Relaxed surfaces of ZnTa2N (P-3m1)

Miller indices refer to the conventional cell with roughly a = 3.0 Å, c = 14.0 Å. A slab's termination, or an adsorbate's site, needn't be the most stable one. Unless it was free, the lattice is the bulk crystal's, which may come from another functional.

A (0001) slab (2 N, 4 Ta and 2 Zn atoms), relaxed in r2SCAN:
8
Lattice="3.0339 0 0 -1.5169 2.6274 0 0 0 26.7636" pbc="T T F"
Zn 0 1.752 7.493
Ta 1.517 0.876 9.636
N 0 0 10.933
Ta 0 1.752 12.208
Ta 1.517 0.876 14.556
N 0 0 15.83
Ta 0 1.752 17.128
Zn 1.517 0.876 19.27
